Relaxed structures: I-42m Cu2CdSnS4(001) on Pa-3 PtP2(100)

1 cell of Cu2CdSnS4(001) on 1 of PtP2(100), with [100] along [010]; the film is strained by +2.8% and +2.8% in the plane and −4.2% along its normal. The learned potential PET-MAD placed the film on the substrate, for up to three pairs of terminations. DFT then relaxed up to 6 Å on each side of the interface, with the rest of the substrate held and the rest of the film rigid, and the same atoms of each slab alone.

The interface (5 Cd, 10 Cu, 32 P, 16 Pt, 20 S and 5 Sn atoms), relaxed in r2SCAN+rVV10:
88
Lattice="5.7128 0 0 0 5.7128 0 0 0 60.48" pbc="T T F"
P 5.02 0.727 6.762
P 3.548 3.588 6.767
Pt 2.9 0.003 7.445
Pt 5.668 2.86 7.442
P 2.221 2.241 7.865
P 0.633 5.098 7.867
P 5.078 2.217 9.588
P 3.492 5.073 9.59
Pt 2.852 2.851 10.2
Pt 0.004 5.709 10.201
P 2.219 0.636 10.808
P 0.638 3.492 10.807
P 5.085 0.628 12.412
P 3.484 3.484 12.412
Pt 2.856 0 13.04
Pt 0 2.856 13.04
P 2.228 2.228 13.668
P 0.628 5.085 13.668
P 5.085 2.228 15.269
P 3.484 5.085 15.269
Pt 0 0 15.897
Pt 2.856 2.856 15.897
P 2.228 0.628 16.524
P 0.628 3.484 16.524
P 5.085 0.628 18.125
P 3.484 3.484 18.125
Pt 2.856 0 18.753
Pt 0 2.856 18.753
P 2.228 2.228 19.381
P 0.628 5.085 19.381
P 5.085 2.228 20.982
P 3.484 5.085 20.982
Pt 0 0 21.61
Pt 2.856 2.856 21.61
P 2.228 0.628 22.237
P 0.628 3.484 22.237
P 5.093 0.65 23.844
P 3.501 3.499 23.839
Pt 2.873 0.014 24.459
Pt 0.013 2.871 24.481
P 2.247 2.247 25.109
P 0.64 5.091 25.101
P 5.12 2.255 26.74
P 3.52 5.091 26.666
Pt 2.851 2.846 27.286
Pt 0.07 5.711 27.262
P 2.302 0.647 27.913
P 0.658 3.533 27.974
Cu 3.853 5.58 29.334
S 3.292 3.433 29.68
S 0.138 0.665 29.87
Cd 1.042 4.128 30.709
Sn 4.089 1.714 31.276
S 2.626 0.296 32.555
S 5.493 3.146 32.665
Cu 1.307 1.747 33.746
Cu 4.084 4.691 33.737
S 5.605 0.295 34.885
S 2.641 3.25 34.886
Cd 4.123 1.771 36.354
Sn 1.267 4.627 36.356
S 2.645 0.291 37.823
S 5.597 3.256 37.823
Cu 1.265 1.774 38.957
Cu 4.121 4.631 38.958
S 5.498 0.393 40.089
S 2.749 3.151 40.088
Sn 4.123 1.771 41.559
Cd 1.267 4.628 41.557
S 2.74 0.4 43.026
S 5.501 3.147 43.026
Cu 1.264 1.775 44.162
Cu 4.121 4.631 44.16
S 5.605 0.295 45.291
S 2.641 3.25 45.292
Cd 4.123 1.771 46.76
Sn 1.267 4.627 46.762
S 2.645 0.291 48.229
S 5.597 3.256 48.229
Cu 1.266 1.774 49.355
Cu 4.121 4.631 49.373
S 5.502 0.402 50.474
S 2.743 3.147 50.473
Sn 4.118 1.769 51.958
Cd 1.266 4.627 51.985
S 2.685 0.486 53.448
S 5.545 3.061 53.446
Cu 4.111 4.624 53.501

The strained slab of I-42m Cu2CdSnS4(001) alone (5 Cd, 10 Cu, 20 S and 5 Sn atoms), relaxed in r2SCAN+rVV10:
40
Lattice="5.7128 0 0 0 5.7128 0 0 0 38.4" pbc="T T F"
Cu 4.3 4.921 7.227
S 0.025 0.773 7.292
S 2.864 3.355 7.292
Sn 4.3 2.063 8.788
Cd 1.443 4.919 8.78
S 2.924 0.692 10.27
S 5.677 3.433 10.271
Cu 1.444 2.061 11.403
Cu 4.3 4.918 11.393
S 0.068 0.585 12.532
S 2.817 3.54 12.532
Cd 4.299 2.061 14.001
Sn 1.443 4.918 14.002
S 2.821 0.581 15.47
S 0.06 3.546 15.469
Cu 1.44 2.064 16.603
Cu 4.297 4.922 16.605
S 5.674 0.683 17.735
S 2.925 3.442 17.735
Sn 4.299 2.061 19.205
Cd 1.443 4.918 19.204
S 2.916 0.69 20.672
S 5.677 3.438 20.673
Cu 1.44 2.065 21.808
Cu 4.297 4.921 21.806
S 0.068 0.585 22.938
S 2.817 3.54 22.938
Cd 4.299 2.061 24.407
Sn 1.443 4.918 24.408
S 2.821 0.581 25.876
S 0.06 3.546 25.875
Cu 1.442 2.065 27.001
Cu 4.297 4.921 27.019
S 5.678 0.692 28.12
S 2.919 3.437 28.119
Sn 4.294 2.059 29.605
Cd 1.442 4.917 29.632
S 2.861 0.776 31.095
S 0.008 3.351 31.092
Cu 4.287 4.914 31.147
